Relaxed surfaces of TaSi2 (I4/mmm)

Miller indices refer to the conventional cell with roughly a = 3.2 Å, c = 8.3 Å. A slab's termination, or an adsorbate's site, needn't be the most stable one. Unless it was free, the lattice is the bulk crystal's, which may come from another functional.

A (321) slab (24 Si and 12 Ta atoms), relaxed in r2SCAN:
36
Lattice="4.6856 0 0 -1.0083 10.3107 0 0 0 25.4027" pbc="T T F"
Si 0.157 2.772 7.476
Ta 2.468 3.802 7.885
Si 0.165 5.205 8.098
Si 2.452 6.397 8.372
Ta 0.156 7.793 8.687
Si 2.513 9.121 9.013
Si 1.121 0.11 9.23
Ta 3.532 1.508 9.497
Si 1.198 2.711 9.811
Si 3.621 4.074 10.195
Ta 1.285 5.362 10.476
Si 3.643 6.677 10.749
Si 1.312 7.976 11.044
Ta 3.68 9.279 11.362
Si 2.343 0.282 11.634
Si 0.031 1.588 11.912
Ta 2.4 2.879 12.251
Si 0.073 4.178 12.55
Si 2.465 5.504 12.853
Ta 0.138 6.803 13.152
Si 2.507 8.094 13.49
Si 0.195 9.4 13.769
Ta 3.544 0.403 14.041
Si 1.227 1.706 14.358
Si 3.581 3.004 14.654
Ta 1.254 4.32 14.926
Si 3.603 5.607 15.208
Si 1.341 6.971 15.592
Ta 3.692 8.174 15.906
Si 1.417 9.572 16.173
Si 0.025 0.561 16.39
Ta 2.383 1.889 16.716
Si 0.086 3.284 17.031
Si 2.373 4.477 17.305
Ta 0.07 5.88 17.518
Si 2.382 6.91 17.927

A (312) slab (22 Si and 11 Ta atoms), relaxed in r2SCAN:
33
Lattice="4.6856 0 0 0.1305 9.2719 0 0 0 26.2423" pbc="T T F"
Si 0.298 2.186 7.592
Ta 2.496 3.351 8.22
Si 1.292 8.844 8.589
Si 0.161 4.571 8.861
Ta 3.511 0.658 9.12
Si 2.37 5.758 9.402
Si 1.232 1.769 9.834
Ta 0.101 7.01 10.086
Si 3.62 2.935 10.512
Si 2.48 8.11 10.706
Ta 1.282 4.077 11.151
Si 0.063 0.026 11.461
Si 3.619 5.265 11.764
Ta 2.416 1.167 12.145
Si 1.309 6.434 12.412
Si 0.075 2.339 12.793
Ta 3.677 7.561 13.121
Si 2.463 3.512 13.449
Si 1.36 8.689 13.831
Ta 0.123 4.684 14.097
Si 3.605 0.586 14.478
Si 2.476 5.825 14.782
Ta 1.257 1.774 15.092
Si 0.189 7.012 15.536
Si 3.604 2.916 15.73
Ta 2.568 8.113 16.156
Si 1.307 4.082 16.408
Si 0.169 0.093 16.841
Ta 3.713 5.193 17.122
Si 2.377 1.28 17.381
Si 1.377 6.279 17.654
Ta 0.042 2.5 18.023
Si 2.241 3.665 18.65

A (314) slab (24 Si and 12 Ta atoms), relaxed in r2SCAN:
36
Lattice="4.6856 0 0 2.2776 10.0762 0 0 0 25.638" pbc="T T F"
Si 2.289 8.667 7.591
Ta 3.48 1.142 7.947
Si 2.958 3.63 7.949
Si 5.927 6.259 8.529
Ta 4.66 8.539 8.663
Si 1.135 0.766 9.019
Si 4.768 3.112 9.324
Ta 3.563 5.575 9.558
Si 2.399 7.947 9.938
Si 3.595 0.218 10.311
Ta 2.413 2.624 10.463
Si 1.253 5.022 10.792
Si 4.768 7.411 11.14
Ta 3.541 9.779 11.454
Si 4.763 2.112 11.722
Si 3.604 4.508 12.01
Ta 2.415 6.869 12.39
Si 5.89 9.245 12.704
Si 2.473 1.574 12.934
Ta 1.262 3.95 13.248
Si 4.759 6.311 13.628
Si 3.6 8.707 13.916
Ta 4.822 1.04 14.184
Si 3.595 3.407 14.498
Si 2.425 5.797 14.846
Ta 5.95 8.195 15.175
Si 2.49 0.525 15.327
Si 1.278 2.872 15.7
Ta 4.8 5.244 16.08
Si 3.595 7.707 16.314
Si 2.542 10.053 16.619
Ta 3.703 2.28 16.975
Si 2.436 4.56 17.109
Si 5.404 7.189 17.689
Ta 4.883 9.677 17.691
Si 1.388 2.152 18.047

A (323) slab (24 Si and 12 Ta atoms), relaxed in r2SCAN:
36
Lattice="6.5801 0 0 2.3398 7.692 0 0 0 24.3634" pbc="T T F"
Si 4.379 5.329 7.266
Si 2.53 0.555 7.671
Ta 3.17 3.152 7.679
Si 5.736 3.733 8.333
Si 4.88 1.247 8.381
Ta 6.445 6.366 8.388
Si 2.35 6.989 9.122
Ta 0.85 1.841 9.16
Si 1.546 4.431 9.171
Ta 4.052 4.973 9.991
Si 4.815 7.537 10.035
Si 3.303 2.391 10.113
Ta 4.977 0.502 10.902
Si 5.758 3.084 10.889
Si 6.514 5.624 10.892
Si 0.86 1.12 11.719
Ta 1.626 3.686 11.745
Si 2.39 6.247 11.737
Si 3.287 1.701 12.644
Si 4.097 4.266 12.627
Ta 4.861 6.827 12.618
Ta 5.75 2.319 13.461
Si 6.553 4.889 13.472
Si 7.309 7.429 13.474
Si 0.844 0.43 14.25
Si 1.672 2.976 14.329
Ta 2.435 5.54 14.373
Ta 3.297 0.98 15.203
Si 4.138 3.524 15.242
Si 4.941 6.082 15.193
Si 5.848 1.575 15.982
Ta 6.622 4.147 15.975
Si 7.331 6.78 16.03
Si 1.618 2.266 16.692
Ta 3.317 7.361 16.684
Si 2.108 5.184 17.097

A (111) slab (20 Si and 10 Ta atoms), relaxed in r2SCAN:
30
Lattice="4.6199 0 0 -2.3099 8.4741 0 0 0 25.6493" pbc="T T F"
Si 0 3.383 7.094
Ta 2.31 3.917 7.994
Si 0 5.435 8.179
Si 2.31 6.516 8.661
Ta 0 7.848 9.021
Si 0 0.578 9.322
Si 2.31 1.963 9.646
Ta 0 3.353 9.945
Si 2.31 4.651 10.474
Si 0 5.914 10.796
Ta 2.31 7.206 11.201
Si 2.31 0.034 11.546
Si 0 1.352 11.842
Ta 2.31 2.661 12.229
Si 0 3.994 12.604
Si 2.31 5.254 13.045
Ta 0 6.587 13.421
Si 2.31 7.896 13.807
Si 2.31 0.74 14.103
Ta 0 2.042 14.448
Si 2.31 3.334 14.854
Si 0 4.597 15.175
Ta 2.31 5.895 15.705
Si 0 7.285 16.004
Si 0 0.196 16.328
Ta 2.31 1.4 16.628
Si 0 2.732 16.988
Si 2.31 3.814 17.471
Ta 0 5.331 17.655
Si 2.31 5.865 18.556

A (213) slab (20 Si and 10 Ta atoms), relaxed in r2SCAN:
30
Lattice="4.6856 0 0 1.1388 7.2154 0 0 0 26.4941" pbc="T T F"
Si 4.018 6.827 7.398
Ta 4.617 4.403 7.615
Si 1.187 2.12 7.699
Si 2.31 4.083 8.703
Ta 3.53 1.694 8.758
Si 1.208 6.433 8.785
Si 1.226 1.287 10.027
Ta 3.539 6.099 10.013
Si 4.76 3.705 10.096
Si 3.607 0.935 11.304
Ta 2.412 3.335 11.315
Si 1.207 5.739 11.322
Ta 1.273 0.538 12.588
Si 4.771 2.943 12.605
Si 3.602 5.351 12.604
Si 3.622 0.165 13.89
Si 2.453 2.572 13.889
Ta 1.265 4.978 13.906
Ta 4.812 2.18 15.179
Si 3.617 4.58 15.19
Si 2.47 6.992 15.172
Si 2.464 1.81 16.398
Si 1.312 4.229 16.467
Ta 4.823 6.631 16.481
Ta 3.694 3.821 17.736
Si 2.469 6.298 17.709
Si 0.229 1.432 17.791
Si 1.351 3.395 18.796
Ta 2.607 1.112 18.879
Si 4.345 5.903 19.096

A (305) slab (24 Si and 12 Ta atoms), relaxed in r2SCAN:
36
Lattice="3.2667 0 0 -1.6334 14.706 0 0 0 26.0535" pbc="T T F"
Si 0 4.435 7.603
Ta 1.633 2.438 8.127
Si 1.633 8.786 8.516
Si 0 0.466 8.73
Ta 0 6.727 8.933
Si 0 13.122 9.418
Si 1.633 4.722 9.499
Ta 1.633 11.077 9.847
Si 0 2.716 10.186
Si 0 9.067 10.382
Ta 1.633 0.664 10.778
Si 1.633 7.021 11.047
Si 1.633 13.336 11.381
Ta 0 4.966 11.654
Si 0 11.326 11.967
Si 1.633 2.923 12.281
Ta 1.633 9.277 12.535
Si 0 0.903 12.907
Si 0 7.215 13.146
Ta 0 13.547 13.518
Si 1.633 5.196 13.773
Si 1.633 11.499 14.087
Ta 0 3.152 14.4
Si 0 9.488 14.673
Si 1.633 1.098 15.006
Ta 1.633 7.454 15.276
Si 1.633 13.758 15.671
Si 0 5.402 15.867
Ta 0 11.747 16.207
Si 1.633 3.397 16.554
Si 1.633 9.702 16.636
Ta 0 1.391 17.12
Si 0 7.652 17.323
Si 0 14.038 17.537
Ta 1.633 5.68 17.927
Si 0 3.684 18.45

A (107) slab (20 Si and 10 Ta atoms), relaxed in r2SCAN:
30
Lattice="3.2667 0 0 -1.6334 12.1386 0 0 0 26.2623" pbc="T T F"
Si 0 1.215 7.628
Ta 1.633 3.036 8.309
Si 1.633 10.116 8.785
Si 0 4.883 9.1
Ta 0 12.063 9.234
Si 1.633 6.815 9.79
Si 0 1.911 10.073
Ta 0 8.883 10.339
Si 1.633 3.834 10.803
Si 1.633 10.929 11.111
Ta 0 5.805 11.55
Si 1.633 0.751 11.804
Si 1.633 7.823 12.201
Ta 0 2.727 12.637
Si 0 9.793 12.87
Si 1.633 4.745 13.392
Ta 1.633 11.811 13.625
Si 0 6.715 14.061
Si 1.633 1.648 14.458
Ta 1.633 8.733 14.712
Si 0 3.609 15.152
Si 0 10.704 15.459
Ta 1.633 5.655 15.923
Si 0 0.488 16.19
Si 0 7.723 16.472
Ta 1.633 2.475 17.028
Si 1.633 9.655 17.162
Si 0 4.422 17.477
Ta 0 11.502 17.953
Si 0 1.184 18.634

A (104) slab (24 Si and 12 Ta atoms), relaxed in r2SCAN:
36
Lattice="3.2667 0 0 0 15.402 0 0 0 25.0106" pbc="T T F"
Si 0 1.737 7.594
Ta 1.633 3.668 7.789
Si 0 5.681 8.131
Si 1.633 7.869 8.411
Ta 0 9.909 8.706
Si 1.633 11.932 9.069
Si 0 14.028 9.32
Ta 1.633 0.773 9.402
Si 0 2.952 9.761
Si 1.633 5.011 10.024
Ta 0 7.131 10.324
Si 1.633 9.242 10.671
Si 0 11.296 10.952
Ta 1.633 13.404 11.256
Si 0 0.118 11.467
Si 1.633 2.188 11.716
Ta 0 4.324 12.04
Si 1.633 6.446 12.344
Si 0 8.501 12.667
Ta 1.633 10.624 12.97
Si 0 12.759 13.294
Si 1.633 14.829 13.543
Ta 0 1.543 13.755
Si 1.633 3.652 14.059
Si 0 5.705 14.34
Ta 1.633 7.817 14.687
Si 0 9.936 14.987
Si 1.633 11.996 15.25
Ta 0 14.174 15.609
Si 1.633 0.919 15.691
Si 0 3.015 15.942
Ta 1.633 5.038 16.305
Si 0 7.078 16.599
Si 1.633 9.266 16.88
Ta 0 11.279 17.222
Si 1.633 13.21 17.417
